Relaxed structures from a DFT study of C at the Σ13 (320)[001] symmetric tilt grain boundary in fcc Cu

They can include metastable forms and reference structures, such as a clean host or a free molecule. Learned potentials proposed many of the starting structures, and made any amorphous part.

A periodic cell (CCu150), relaxed in r2SCAN with the first 24 atoms held:
151
Lattice="5.3635 6.4461 0 -5.3635 6.4461 0 0 0 25.2424" pbc="T T T"
Cu -1.787 2.502 0
Cu 1.788 2.502 0
Cu -3.575 6.273 0
Cu 0 6.273 0
Cu 3.576 6.273 0
Cu 0 8.948 0
Cu -1.787 4.928 1.133
Cu 1.788 4.928 1.133
Cu 0 11.374 1.133
Cu 0 1.008 1.271
Cu -1.787 7.453 1.271
Cu 1.788 7.454 1.271
Cu 0 3.432 1.736
Cu -1.787 9.878 1.736
Cu 1.788 9.878 1.736
Cu 0 3.432 23.506
Cu -1.787 9.878 23.506
Cu 1.788 9.878 23.506
Cu 0 1.008 23.971
Cu -1.787 7.453 23.971
Cu 1.788 7.454 23.971
Cu -1.787 4.928 24.109
Cu 1.788 4.928 24.109
Cu 0 11.374 24.109
Cu -3.575 5.952 2.45
Cu 0 5.951 2.448
Cu 3.576 5.953 2.447
Cu -3.575 8.451 2.713
Cu 0 8.45 2.714
Cu 3.576 8.451 2.714
Cu -1.79 4.428 3.438
Cu 1.789 4.427 3.435
Cu 0.002 10.873 3.438
Cu 0 0.509 3.812
Cu -1.786 6.956 3.812
Cu 1.788 6.956 3.81
Cu -0.002 2.961 4.279
Cu -1.786 9.406 4.279
Cu 1.788 9.405 4.281
Cu -3.576 5.441 4.885
Cu 0.001 5.441 4.877
Cu 3.578 5.44 4.876
Cu -3.574 7.938 5.251
Cu 0.002 7.936 5.255
Cu 3.575 7.937 5.254
Cu 1.789 3.947 5.849
Cu -1.791 3.949 5.857
Cu 0.004 10.396 5.857
Cu -1.787 6.435 6.303
Cu 1.789 6.435 6.301
Cu -0.001 12.882 6.301
Cu -0.003 2.477 6.751
Cu -1.784 8.923 6.751
Cu 1.788 8.923 6.759
Cu 0.004 4.934 7.344
Cu 3.574 4.935 7.344
Cu -3.575 4.935 7.369
Cu -3.576 7.432 7.718
Cu 0.002 7.427 7.729
Cu 3.575 7.428 7.728
Cu -1.786 3.461 8.335
Cu 1.789 3.47 8.322
Cu 0.001 9.908 8.334
Cu -1.772 5.905 8.793
Cu 1.789 5.929 8.801
Cu -0.014 12.354 8.793
Cu 0.009 1.993 9.166
Cu -1.794 8.439 9.167
Cu 1.788 8.438 9.175
Cu -3.576 4.381 9.932
Cu 0.01 4.436 9.874
Cu 3.568 4.437 9.873
Cu -3.574 6.842 10.113
Cu -0.019 6.941 10.177
Cu 3.596 6.944 10.175
Cu 1.791 3.046 10.843
Cu -1.741 2.971 10.886
Cu -0.046 9.418 10.887
Cu -1.746 5.381 11.349
Cu 1.789 5.484 11.334
Cu -0.04 11.829 11.349
Cu 0.074 1.472 11.477
Cu -1.86 7.916 11.479
Cu 1.789 7.981 11.485
Cu 0.051 3.956 12.622
Cu -3.575 6.456 12.622
Cu -0.009 6.643 12.623
Cu 3.587 6.646 12.621
C -3.583 8.525 12.62
Cu 1.786 10.35 12.622
Cu -1.835 10.405 12.622
Cu 0.073 1.47 13.765
Cu -1.86 7.918 13.764
Cu 1.788 7.982 13.758
Cu -1.747 5.382 13.894
Cu 1.79 5.485 13.911
Cu -0.04 11.829 13.895
Cu -1.741 2.972 14.357
Cu 1.79 3.046 14.399
Cu -0.045 9.418 14.358
Cu -3.575 6.844 15.13
Cu -0.019 6.942 15.069
Cu 3.596 6.942 15.068
Cu -3.575 4.382 15.312
Cu 0.009 4.436 15.369
Cu 3.567 4.436 15.371
Cu 0.008 1.992 16.077
Cu -1.795 8.439 16.076
Cu 1.789 8.437 16.069
Cu 1.789 5.929 16.443
Cu -1.773 5.907 16.45
Cu -0.014 12.353 16.451
Cu -1.787 3.461 16.908
Cu 1.788 3.47 16.921
Cu 0 9.907 16.909
Cu -3.575 7.432 17.525
Cu 0.001 7.427 17.515
Cu 3.575 7.428 17.515
Cu -3.576 4.935 17.874
Cu 0.003 4.934 17.898
Cu 3.574 4.935 17.899
Cu -0.003 2.477 18.491
Cu -1.784 8.923 18.491
Cu 1.788 8.923 18.484
Cu -1.787 6.436 18.941
Cu 1.788 6.435 18.942
Cu 0 12.882 18.941
Cu -1.792 3.95 19.386
Cu 1.788 3.947 19.393
Cu 0.004 10.395 19.386
Cu -3.575 7.939 19.991
Cu 0.003 7.937 19.989
Cu 3.575 7.937 19.988
Cu -3.576 5.441 20.358
Cu 0 5.441 20.366
Cu 3.577 5.441 20.366
Cu -0.001 2.962 20.964
Cu -1.786 9.407 20.964
Cu 1.788 9.405 20.962
Cu 0 0.51 21.43
Cu -1.787 6.956 21.431
Cu 1.789 6.955 21.432
Cu -1.79 4.429 21.805
Cu 1.789 4.428 21.806
Cu 0.002 10.874 21.804
Cu -3.575 8.451 22.529
Cu 0 8.451 22.528
Cu 3.576 8.452 22.529
Cu -3.575 5.953 22.793
Cu 0 5.953 22.795
Cu 3.577 5.952 22.794

A periodic cell (CCu150), relaxed in r2SCAN with the first 24 atoms held:
151
Lattice="5.3635 6.4461 0 -5.3635 6.4461 0 0 0 25.2424" pbc="T T T"
Cu -1.787 2.502 0
Cu 1.788 2.502 0
Cu -3.575 6.273 0
Cu 0 6.273 0
Cu 3.576 6.273 0
Cu 0 8.948 0
Cu -1.787 4.928 1.133
Cu 1.788 4.928 1.133
Cu 0 11.374 1.133
Cu 0 1.008 1.271
Cu -1.787 7.453 1.271
Cu 1.788 7.454 1.271
Cu 0 3.432 1.736
Cu -1.787 9.878 1.736
Cu 1.788 9.878 1.736
Cu 0 3.432 23.506
Cu -1.787 9.878 23.506
Cu 1.788 9.878 23.506
Cu 0 1.008 23.971
Cu -1.787 7.453 23.971
Cu 1.788 7.454 23.971
Cu -1.787 4.928 24.109
Cu 1.788 4.928 24.109
Cu 0 11.374 24.109
Cu -3.575 5.952 2.446
Cu 0.001 5.951 2.448
Cu 3.576 5.951 2.448
Cu 0 8.449 2.711
Cu 3.575 8.45 2.71
Cu -3.576 8.45 2.711
Cu -1.787 4.425 3.434
Cu 1.788 4.425 3.436
Cu -0.001 10.87 3.434
Cu 0 0.507 3.809
Cu -1.788 6.954 3.81
Cu 1.789 6.954 3.809
Cu 0 2.955 4.276
Cu -1.787 9.402 4.277
Cu 1.788 9.403 4.276
Cu -3.576 5.438 4.874
Cu 0 5.438 4.877
Cu 3.577 5.438 4.877
Cu 3.574 7.934 5.249
Cu -3.577 7.935 5.252
Cu 0.001 7.935 5.251
Cu -1.789 3.944 5.848
Cu 1.788 3.944 5.849
Cu 0.001 10.39 5.849
Cu -1.79 6.432 6.298
Cu 1.788 6.43 6.3
Cu 0.001 12.88 6.297
Cu 0 2.472 6.75
Cu -1.789 8.918 6.751
Cu 1.788 8.917 6.753
Cu -3.575 4.933 7.342
Cu -0.001 4.926 7.344
Cu 3.578 4.926 7.345
Cu -3.576 7.425 7.726
Cu -0.005 7.421 7.719
Cu 3.58 7.422 7.718
Cu -1.791 3.453 8.317
Cu 1.788 3.457 8.329
Cu 0.004 9.899 8.318
Cu -1.789 5.909 8.79
Cu 1.787 5.906 8.787
Cu 0.002 12.355 8.789
Cu 0.001 1.991 9.171
Cu -1.788 8.437 9.171
Cu 1.788 8.427 9.168
Cu -3.575 4.418 9.867
Cu -0.02 4.417 9.861
Cu 3.596 4.417 9.863
Cu -3.575 6.915 10.159
Cu 0.003 6.909 10.153
Cu 3.572 6.909 10.151
Cu -1.81 2.983 10.848
Cu 0.023 9.428 10.848
Cu 1.787 2.97 10.898
Cu -1.813 5.407 11.342
Cu 1.788 5.44 11.314
Cu 0.027 11.852 11.342
Cu -0.024 1.463 11.477
Cu -1.764 7.911 11.478
Cu 1.788 7.932 11.485
Cu -0.157 3.874 12.621
C 1.787 3.948 12.622
Cu -3.575 6.606 12.621
Cu -0.012 6.604 12.623
Cu 3.589 6.604 12.621
Cu -1.631 10.323 12.623
Cu 1.788 10.344 12.621
Cu -0.023 1.464 13.765
Cu -1.764 7.912 13.765
Cu 1.789 7.932 13.759
Cu -1.814 5.408 13.902
Cu 1.789 5.441 13.931
Cu 0.027 11.853 13.902
Cu 1.787 2.971 14.346
Cu -1.809 2.983 14.395
Cu 0.024 9.429 14.395
Cu -3.575 6.916 15.084
Cu 0.003 6.91 15.092
Cu 3.574 6.909 15.092
Cu -3.576 4.418 15.377
Cu -0.02 4.418 15.381
Cu 3.597 4.417 15.382
Cu 0.002 1.99 16.072
Cu -1.788 8.437 16.072
Cu 1.789 8.426 16.076
Cu -1.79 5.909 16.454
Cu 1.789 5.905 16.457
Cu 0.002 12.355 16.454
Cu -1.791 3.452 16.926
Cu 1.788 3.456 16.914
Cu 0.005 9.898 16.926
Cu -3.575 7.424 17.518
Cu -0.004 7.421 17.524
Cu 3.582 7.42 17.525
Cu -3.576 4.931 17.901
Cu -0.002 4.926 17.898
Cu 3.578 4.926 17.898
Cu 0.001 2.471 18.493
Cu -1.788 8.918 18.492
Cu 1.789 8.915 18.49
Cu -1.79 6.432 18.945
Cu 1.788 6.43 18.944
Cu 0.003 12.878 18.945
Cu -1.789 3.943 19.395
Cu 1.788 3.944 19.392
Cu 0.002 10.389 19.395
Cu -3.575 7.935 19.991
Cu 0.002 7.935 19.992
Cu 3.575 7.934 19.993
Cu -3.575 5.438 20.37
Cu -0.001 5.439 20.365
Cu 3.577 5.438 20.364
Cu 0 2.956 20.966
Cu -1.787 9.402 20.965
Cu 1.789 9.402 20.967
Cu 0.001 0.507 21.433
Cu -1.788 6.954 21.433
Cu 1.788 6.954 21.433
Cu -1.787 4.425 21.808
Cu 1.788 4.426 21.806
Cu 0 10.871 21.808
Cu 3.576 8.449 22.533
Cu -3.575 8.451 22.531
Cu 0 8.45 22.532
Cu -3.575 5.952 22.796
Cu 0 5.952 22.795
Cu 3.576 5.951 22.794

A periodic cell (CCu149), relaxed in r2SCAN with the first 24 atoms held:
150
Lattice="5.3635 6.4461 0 -5.3635 6.4461 0 0 0 25.2424" pbc="T T T"
Cu -1.787 2.502 0
Cu 1.788 2.502 0
Cu -3.575 6.273 0
Cu 0 6.273 0
Cu 3.576 6.273 0
Cu 0 8.948 0
Cu -1.787 4.928 1.133
Cu 1.788 4.928 1.133
Cu 0 11.374 1.133
Cu 0 1.008 1.271
Cu -1.787 7.453 1.271
Cu 1.788 7.454 1.271
Cu 0 3.432 1.736
Cu -1.787 9.878 1.736
Cu 1.788 9.878 1.736
Cu 0 3.432 23.506
Cu -1.787 9.878 23.506
Cu 1.788 9.878 23.506
Cu 0 1.008 23.971
Cu -1.787 7.453 23.971
Cu 1.788 7.454 23.971
Cu -1.787 4.928 24.109
Cu 1.788 4.928 24.109
Cu 0 11.374 24.109
Cu -3.575 5.946 2.457
Cu 0 5.939 2.46
Cu 3.578 5.94 2.459
Cu -3.576 8.442 2.723
Cu 0.003 8.44 2.723
Cu 3.572 8.44 2.722
Cu -1.795 4.411 3.447
Cu 0.008 10.858 3.448
Cu 1.788 4.409 3.451
Cu -0.003 0.492 3.825
Cu -1.784 6.939 3.825
Cu 1.789 6.932 3.822
Cu -0.008 2.94 4.292
Cu -1.78 9.386 4.291
Cu 1.788 9.381 4.311
Cu -3.574 5.423 4.898
Cu -0.005 5.406 4.901
Cu 3.581 5.406 4.901
Cu -3.576 7.913 5.264
Cu 0.012 7.903 5.271
Cu 3.564 7.904 5.272
Cu -1.805 3.916 5.882
Cu 1.788 3.91 5.887
Cu 0.019 10.361 5.881
Cu -1.779 6.4 6.325
Cu 1.788 6.378 6.315
Cu -0.008 12.845 6.326
Cu -0.018 2.439 6.758
Cu -1.769 8.885 6.757
Cu 1.788 8.876 6.83
Cu -3.576 4.907 7.392
Cu -0.022 4.863 7.4
Cu 3.599 4.861 7.401
Cu -3.577 7.392 7.722
Cu 0.032 7.375 7.745
Cu 3.544 7.374 7.747
Cu -1.834 3.407 8.398
Cu 1.787 3.397 8.386
Cu 0.047 9.852 8.399
Cu 1.788 5.801 8.787
Cu -1.773 5.885 8.833
Cu -0.014 12.329 8.837
Cu -0.03 1.94 9.136
Cu -1.761 8.385 9.131
Cu 1.791 8.38 9.346
Cu -3.573 4.428 9.937
Cu -0.111 4.3 10.001
Cu -1.677 10.743 10.004
Cu 0.048 6.88 10.171
Cu 3.526 6.876 10.177
Cu -3.574 6.955 10.163
Cu 1.785 3.034 10.943
Cu -2.171 2.81 11.331
Cu 1.788 5.453 11.332
C 1.773 7.576 11.302
Cu 0.391 9.256 11.339
Cu -0.048 1.59 11.426
Cu -1.815 5.458 11.369
Cu -1.74 8.046 11.423
Cu 0.032 11.897 11.37
Cu -0.039 4.027 12.613
Cu 0.027 6.702 12.56
Cu 3.559 6.686 12.565
Cu -3.573 6.831 12.605
Cu -1.749 10.471 12.612
Cu -3.568 4.299 12.788
Cu 1.798 8.192 13.293
Cu -0.047 1.668 13.702
Cu -1.736 8.118 13.7
Cu 1.788 5.537 13.884
Cu -1.744 5.624 13.897
Cu -0.032 12.067 13.9
Cu 1.79 3.115 14.317
Cu -1.829 3.163 14.305
Cu 0.052 9.607 14.3
Cu -3.572 7.099 15.039
Cu 0.076 7.083 14.982
Cu 3.506 7.081 14.983
Cu -3.571 4.622 15.347
Cu 0 4.553 15.317
Cu 3.581 4.551 15.312
Cu 1.792 8.585 15.874
Cu -0.023 2.129 16.018
Cu -1.759 8.575 16.017
Cu 1.791 6.033 16.412
Cu -1.757 6.07 16.406
Cu -0.024 12.516 16.407
Cu -1.804 3.594 16.863
Cu 1.79 3.573 16.868
Cu 0.022 10.04 16.86
Cu 0.03 7.547 17.446
Cu 3.551 7.547 17.447
Cu -3.573 7.55 17.473
Cu 0.002 5.035 17.859
Cu 3.578 5.036 17.857
Cu -3.574 5.065 17.86
Cu -0.01 2.572 18.445
Cu -1.772 9.018 18.444
Cu 1.79 9.021 18.403
Cu -0.009 0.086 18.904
Cu -1.774 6.532 18.905
Cu 1.789 6.522 18.908
Cu -1.794 4.032 19.356
Cu 1.79 4.022 19.356
Cu 0.01 10.479 19.354
Cu 0.011 8.009 19.948
Cu 3.569 8.008 19.947
Cu -3.574 8.008 19.955
Cu -3.573 5.514 20.341
Cu 0.002 5.502 20.341
Cu 3.576 5.503 20.341
Cu -0.003 3.01 20.937
Cu -1.782 9.457 20.937
Cu 1.79 9.459 20.924
Cu -0.003 0.556 21.41
Cu -1.783 7.003 21.411
Cu 1.789 7 21.413
Cu -1.789 4.466 21.79
Cu 1.789 4.462 21.79
Cu 0.005 10.912 21.789
Cu -3.575 8.474 22.511
Cu 0.003 8.475 22.51
Cu 3.574 8.474 22.509
Cu -3.576 5.973 22.786
Cu 0.001 5.97 22.785
Cu 3.576 5.971 22.785

A periodic cell (CCu150), relaxed in r2SCAN with the first 24 atoms held:
151
Lattice="5.3635 6.4461 0 -5.3635 6.4461 0 0 0 25.2424" pbc="T T T"
Cu -1.787 2.502 0
Cu 1.788 2.502 0
Cu -3.575 6.273 0
Cu 0 6.273 0
Cu 3.576 6.273 0
Cu 0 8.948 0
Cu -1.787 4.928 1.133
Cu 1.788 4.928 1.133
Cu 0 11.374 1.133
Cu 0 1.008 1.271
Cu -1.787 7.453 1.271
Cu 1.788 7.454 1.271
Cu 0 3.432 1.736
Cu -1.787 9.878 1.736
Cu 1.788 9.878 1.736
Cu 0 3.432 23.506
Cu -1.787 9.878 23.506
Cu 1.788 9.878 23.506
Cu 0 1.008 23.971
Cu -1.787 7.453 23.971
Cu 1.788 7.454 23.971
Cu -1.787 4.928 24.109
Cu 1.788 4.928 24.109
Cu 0 11.374 24.109
Cu -3.573 5.954 2.445
Cu -0.002 5.955 2.445
Cu 3.576 5.956 2.441
Cu -3.574 8.453 2.711
Cu 0 8.454 2.711
Cu 3.576 8.452 2.711
Cu -1.788 4.427 3.432
Cu 1.784 4.431 3.433
Cu 0.004 10.877 3.433
Cu 0.002 0.514 3.803
Cu -1.788 6.963 3.811
Cu 1.786 6.961 3.804
Cu -0.001 2.961 4.278
Cu -1.788 9.412 4.281
Cu 1.789 9.407 4.278
Cu -3.566 5.449 4.87
Cu -0.009 5.447 4.87
Cu 3.577 5.448 4.858
Cu -3.573 7.944 5.252
Cu -0.004 7.944 5.252
Cu 3.576 7.938 5.25
Cu -1.788 3.951 5.844
Cu 1.78 3.953 5.84
Cu 0.009 10.399 5.84
Cu -5.349 6.444 6.281
Cu -1.788 6.447 6.305
Cu 1.774 6.442 6.282
Cu -0.003 2.474 6.755
Cu -1.788 8.932 6.766
Cu 1.791 8.92 6.755
Cu -3.56 4.943 7.339
Cu -0.015 4.944 7.34
Cu 3.576 4.953 7.293
Cu -3.568 7.441 7.736
Cu -0.008 7.441 7.736
Cu 3.575 7.427 7.714
Cu -1.787 3.463 8.315
Cu 1.763 3.473 8.292
Cu 0.026 9.919 8.292
Cu -1.788 5.927 8.808
Cu 1.773 5.931 8.758
Cu 0.015 12.377 8.757
Cu -0.013 1.993 9.182
Cu 1.802 8.438 9.181
Cu -1.789 8.458 9.214
Cu 3.577 4.512 9.731
Cu -3.551 4.414 9.878
Cu -0.025 4.414 9.879
Cu 3.576 6.916 10.145
Cu -3.608 6.871 10.173
Cu 0.033 6.871 10.173
Cu 1.684 2.949 10.865
Cu -1.788 2.958 10.87
Cu 0.102 9.396 10.865
C -1.789 9.598 11.053
Cu 1.8 5.375 11.348
Cu -0.011 11.823 11.348
Cu -1.789 5.341 11.375
Cu -0.037 1.431 11.5
Cu -1.788 7.757 11.522
Cu 1.823 7.877 11.5
Cu -3.599 6.515 12.643
Cu 0.024 6.514 12.642
Cu 3.576 6.561 12.647
Cu -0.022 3.864 12.65
Cu 1.808 10.309 12.65
Cu -1.787 10.356 12.83
Cu 0.005 1.46 13.771
Cu -1.788 7.885 13.801
Cu 1.783 7.906 13.77
Cu -1.788 5.385 13.911
Cu 1.783 5.384 13.935
Cu 0.005 11.83 13.935
Cu -1.788 2.959 14.379
Cu 1.778 2.953 14.429
Cu 0.011 9.399 14.428
Cu -3.584 6.886 15.1
Cu 0.009 6.886 15.099
Cu 3.576 6.892 15.095
Cu -3.566 4.394 15.367
Cu -0.011 4.394 15.366
Cu 3.576 4.398 15.385
Cu -0.004 1.969 16.08
Cu -1.787 8.422 16.09
Cu 1.793 8.414 16.079
Cu -1.788 5.896 16.457
Cu 1.787 5.891 16.471
Cu 0.002 12.338 16.471
Cu -1.788 3.442 16.928
Cu 1.78 3.443 16.939
Cu 0.008 9.889 16.939
Cu -3.576 7.41 17.529
Cu 0.001 7.41 17.528
Cu 3.576 7.406 17.525
Cu -3.571 4.916 17.902
Cu -0.006 4.917 17.903
Cu 3.575 4.913 17.906
Cu -0.002 2.458 18.496
Cu -1.788 8.907 18.5
Cu 1.791 8.904 18.496
Cu -1.788 6.422 18.949
Cu 1.788 6.421 18.952
Cu 0 12.867 18.953
Cu -1.788 3.934 19.399
Cu 1.784 3.935 19.402
Cu 0.003 10.38 19.401
Cu -3.575 7.926 19.997
Cu 0.001 7.925 19.997
Cu 3.576 7.924 19.996
Cu -3.575 5.431 20.369
Cu -0.001 5.432 20.37
Cu 3.576 5.429 20.37
Cu -0.001 2.95 20.968
Cu -1.788 9.397 20.969
Cu 1.789 9.396 20.968
Cu 0 0.503 21.439
Cu -1.788 6.949 21.437
Cu 1.788 6.949 21.438
Cu -1.788 4.422 21.81
Cu 1.787 4.421 21.811
Cu 0.001 10.867 21.81
Cu -3.575 8.448 22.534
Cu 0 8.447 22.533
Cu 3.575 8.446 22.532
Cu -3.576 5.95 22.796
Cu 0 5.95 22.796
Cu 3.575 5.948 22.796

A periodic cell (CCu150), relaxed in r2SCAN with the first 24 atoms held:
151
Lattice="5.3635 6.4461 0 -5.3635 6.4461 0 0 0 25.2424" pbc="T T T"
Cu -1.787 2.502 0
Cu 1.788 2.502 0
Cu -3.575 6.273 0
Cu 0 6.273 0
Cu 3.576 6.273 0
Cu 0 8.948 0
Cu -1.787 4.928 1.133
Cu 1.788 4.928 1.133
Cu 0 11.374 1.133
Cu 0 1.008 1.271
Cu -1.787 7.453 1.271
Cu 1.788 7.454 1.271
Cu 0 3.432 1.736
Cu -1.787 9.878 1.736
Cu 1.788 9.878 1.736
Cu 0 3.432 23.506
Cu -1.787 9.878 23.506
Cu 1.788 9.878 23.506
Cu 0 1.008 23.971
Cu -1.787 7.453 23.971
Cu 1.788 7.454 23.971
Cu -1.787 4.928 24.109
Cu 1.788 4.928 24.109
Cu 0 11.374 24.109
Cu -0.003 5.933 2.448
Cu 3.574 5.934 2.448
Cu -3.579 5.937 2.456
Cu -3.575 8.429 2.706
Cu 0.001 8.431 2.707
Cu 3.57 8.43 2.706
Cu -1.803 4.397 3.435
Cu 1.786 4.391 3.427
Cu 0.001 10.847 3.437
Cu -0.009 0.471 3.811
Cu -1.785 6.915 3.81
Cu 1.78 6.912 3.803
Cu -0.013 2.914 4.253
Cu -1.783 9.36 4.263
Cu 1.779 9.363 4.277
Cu -3.582 5.392 4.895
Cu -0.007 5.373 4.869
Cu 3.568 5.383 4.874
Cu -3.578 7.875 5.228
Cu 0.004 7.871 5.246
Cu 3.551 7.872 5.236
Cu 1.783 3.875 5.83
Cu -1.803 3.879 5.856
Cu -0.002 10.326 5.856
Cu -1.768 6.342 6.301
Cu 1.766 6.346 6.292
Cu -0.03 12.796 6.305
Cu -0.022 2.391 6.685
Cu -1.783 8.834 6.714
Cu 1.773 8.845 6.754
Cu -3.584 4.826 7.38
Cu 0.005 4.829 7.364
Cu 3.552 4.827 7.355
Cu -3.571 7.28 7.646
Cu -0.001 7.337 7.729
Cu 3.53 7.33 7.697
Cu 1.781 3.349 8.265
Cu -1.779 3.365 8.354
Cu -0.036 9.806 8.355
Cu -1.74 5.777 8.814
Cu 1.788 5.817 8.799
Cu -0.062 12.216 8.805
Cu -0.038 1.823 9.03
Cu -1.817 8.322 9.115
Cu 1.775 8.366 9.168
Cu -3.584 4.341 9.91
C 1.63 2.411 10.024
Cu 3.453 4.265 10.007
Cu 0.191 4.16 10.063
Cu -3.573 6.801 10.098
Cu 0.026 6.793 10.156
Cu 3.555 6.851 10.157
Cu -1.822 2.954 10.939
Cu -0.009 9.423 10.93
Cu -1.766 5.367 11.331
Cu -0.007 11.867 11.335
Cu 0.056 1.524 11.354
Cu 1.82 5.461 11.437
Cu -1.765 7.856 11.395
Cu 1.762 7.932 11.476
Cu 1.87 2.995 11.886
Cu -3.563 6.652 12.595
Cu -0.017 6.671 12.633
Cu 3.638 6.749 12.609
Cu 1.777 10.443 12.641
Cu -0.125 4.094 12.76
Cu -1.597 10.582 12.781
Cu 0.047 1.684 13.666
Cu -1.787 8.134 13.676
Cu 1.795 8.051 13.742
Cu -1.818 5.564 13.923
Cu 1.821 5.556 13.918
Cu 0.059 12.029 13.936
Cu -1.801 3.108 14.393
Cu 1.812 3.158 14.41
Cu 0.044 9.563 14.416
Cu -0.013 7.05 15.06
Cu -3.555 7.073 15.052
Cu 3.618 7.054 15.053
Cu -3.56 4.552 15.379
Cu -0.006 4.559 15.362
Cu 3.618 4.563 15.381
Cu 0.013 2.115 16.03
Cu -1.77 8.562 16.04
Cu 1.802 8.546 16.06
Cu 1.802 6.031 16.432
Cu -1.787 6.036 16.452
Cu 0.028 12.485 16.455
Cu -1.777 3.567 16.919
Cu 1.799 3.574 16.911
Cu 0.019 10.014 16.928
Cu -3.564 7.535 17.499
Cu 0.008 7.524 17.502
Cu 3.593 7.523 17.5
Cu -3.563 5.028 17.903
Cu 0.009 5.029 17.888
Cu 3.588 5.029 17.893
Cu 0.01 2.558 18.472
Cu -1.778 9.004 18.477
Cu 1.799 9 18.484
Cu 0.012 0.067 18.94
Cu -1.78 6.514 18.938
Cu 1.798 6.51 18.93
Cu -1.778 4.015 19.389
Cu 1.796 4.017 19.384
Cu 0.009 10.461 19.392
Cu -3.568 7.996 19.981
Cu 0.008 7.996 19.981
Cu 3.584 7.995 19.981
Cu -3.568 5.495 20.368
Cu 0.007 5.496 20.362
Cu 3.582 5.496 20.364
Cu 0.007 3.002 20.957
Cu -1.784 9.448 20.959
Cu 1.795 9.448 20.962
Cu 0.005 0.548 21.431
Cu -1.783 6.994 21.431
Cu 1.792 6.993 21.428
Cu -1.781 4.458 21.804
Cu 1.792 4.458 21.802
Cu 0.004 10.904 21.804
Cu -3.574 8.471 22.526
Cu 0.002 8.471 22.525
Cu 3.578 8.47 22.525
Cu -3.573 5.969 22.797
Cu 0.004 5.968 22.795
Cu 3.577 5.968 22.796

A periodic cell (CCu150), relaxed in r2SCAN with the first 24 atoms held:
151
Lattice="5.3635 6.4461 0 -5.3635 6.4461 0 0 0 25.2424" pbc="T T T"
Cu -1.787 2.502 0
Cu 1.788 2.502 0
Cu -3.575 6.273 0
Cu 0 6.273 0
Cu 3.576 6.273 0
Cu 0 8.948 0
Cu -1.787 4.928 1.133
Cu 1.788 4.928 1.133
Cu 0 11.374 1.133
Cu 0 1.008 1.271
Cu -1.787 7.453 1.271
Cu 1.788 7.454 1.271
Cu 0 3.432 1.736
Cu -1.787 9.878 1.736
Cu 1.788 9.878 1.736
Cu 0 3.432 23.506
Cu -1.787 9.878 23.506
Cu 1.788 9.878 23.506
Cu 0 1.008 23.971
Cu -1.787 7.453 23.971
Cu 1.788 7.454 23.971
Cu -1.787 4.928 24.109
Cu 1.788 4.928 24.109
Cu 0 11.374 24.109
Cu -3.575 5.945 2.444
Cu 0 5.947 2.444
Cu 3.575 5.946 2.445
Cu -3.575 8.442 2.71
Cu 0 8.443 2.71
Cu 3.576 8.443 2.708
Cu -1.787 4.415 3.431
Cu 1.784 4.412 3.429
Cu 0.006 10.86 3.429
Cu 0.002 0.494 3.805
Cu -1.788 6.943 3.805
Cu 1.786 6.94 3.806
Cu -0.005 2.939 4.271
Cu -1.788 9.391 4.273
Cu 1.793 9.386 4.272
Cu -3.57 5.422 4.869
Cu -0.004 5.422 4.869
Cu 3.577 5.419 4.861
Cu -3.577 7.917 5.246
Cu 0 7.916 5.246
Cu 3.576 7.905 5.247
Cu -1.787 3.916 5.842
Cu 1.78 3.921 5.833
Cu 0.009 10.367 5.834
Cu -1.788 6.413 6.292
Cu 1.787 6.402 6.29
Cu 0.002 12.848 6.289
Cu -0.004 2.436 6.742
Cu -1.788 8.893 6.741
Cu 1.793 8.882 6.742
Cu -3.562 4.893 7.332
Cu -0.012 4.893 7.332
Cu 3.576 4.902 7.31
Cu -3.58 7.388 7.717
Cu 0.004 7.387 7.718
Cu 3.575 7.388 7.729
Cu -1.787 3.412 8.32
Cu 1.77 3.422 8.288
Cu 0.019 9.867 8.288
Cu -1.787 5.875 8.775
Cu 1.762 5.883 8.767
Cu 0.027 12.329 8.766
Cu -1.788 8.392 9.147
Cu -0.001 1.957 9.172
Cu 1.789 8.403 9.173
Cu 3.575 4.354 9.763
Cu -3.541 4.389 9.873
Cu -0.034 4.39 9.873
Cu -3.549 6.898 10.164
Cu -0.025 6.897 10.164
Cu 3.576 6.891 10.169
Cu 1.783 2.977 10.822
Cu 0.005 9.425 10.825
Cu -1.788 2.956 10.885
C 3.577 5.297 11.433
Cu -1.788 5.397 11.353
Cu 1.666 5.409 11.363
Cu 0.124 11.858 11.361
Cu 0.043 1.519 11.502
Cu -1.787 7.952 11.488
Cu 1.745 7.964 11.501
Cu -0.027 3.915 12.639
Cu -3.534 6.618 12.643
Cu -0.041 6.617 12.643
Cu 1.813 10.361 12.639
Cu 3.577 6.747 12.701
Cu -1.789 10.301 12.737
Cu 0.046 1.537 13.782
Cu -1.788 7.969 13.772
Cu 1.743 7.984 13.781
Cu -1.789 5.419 13.923
Cu 1.761 5.456 13.937
Cu 0.027 11.902 13.938
Cu -1.787 2.98 14.353
Cu 1.802 3.024 14.421
Cu -0.013 9.469 14.42
Cu -3.561 6.927 15.1
Cu -0.014 6.927 15.098
Cu 3.577 6.963 15.115
Cu -3.565 4.423 15.362
Cu -0.01 4.423 15.361
Cu 3.576 4.463 15.384
Cu 0.013 2.006 16.093
Cu -1.787 8.461 16.086
Cu 1.776 8.452 16.092
Cu -1.787 5.926 16.465
Cu 1.782 5.931 16.463
Cu 0.007 12.377 16.463
Cu -1.787 3.47 16.914
Cu 1.788 3.483 16.936
Cu 0 9.93 16.936
Cu -3.569 7.443 17.53
Cu -0.005 7.443 17.53
Cu 3.576 7.444 17.537
Cu -3.571 4.945 17.901
Cu -0.005 4.945 17.902
Cu 3.575 4.952 17.905
Cu 0 2.487 18.502
Cu -1.788 8.938 18.501
Cu 1.79 8.934 18.5
Cu -5.359 6.447 18.949
Cu 1.784 6.447 18.95
Cu -1.788 6.446 18.953
Cu -1.787 3.954 19.395
Cu 1.786 3.958 19.399
Cu 0.003 10.404 19.399
Cu -3.573 7.946 19.998
Cu 0 7.946 19.998
Cu 3.576 7.947 20.002
Cu -3.574 5.448 20.371
Cu -0.001 5.448 20.372
Cu 3.576 5.45 20.368
Cu 0.001 2.965 20.972
Cu -1.787 9.413 20.971
Cu 1.788 9.412 20.971
Cu 0.001 0.515 21.437
Cu -1.787 6.962 21.439
Cu 1.787 6.961 21.438
Cu -1.788 4.431 21.808
Cu 1.789 4.434 21.809
Cu -0.001 10.879 21.809
Cu -3.576 8.454 22.535
Cu 0 8.454 22.535
Cu 3.576 8.454 22.536
Cu -3.575 5.955 22.797
Cu 0 5.956 22.798
Cu 3.576 5.955 22.797
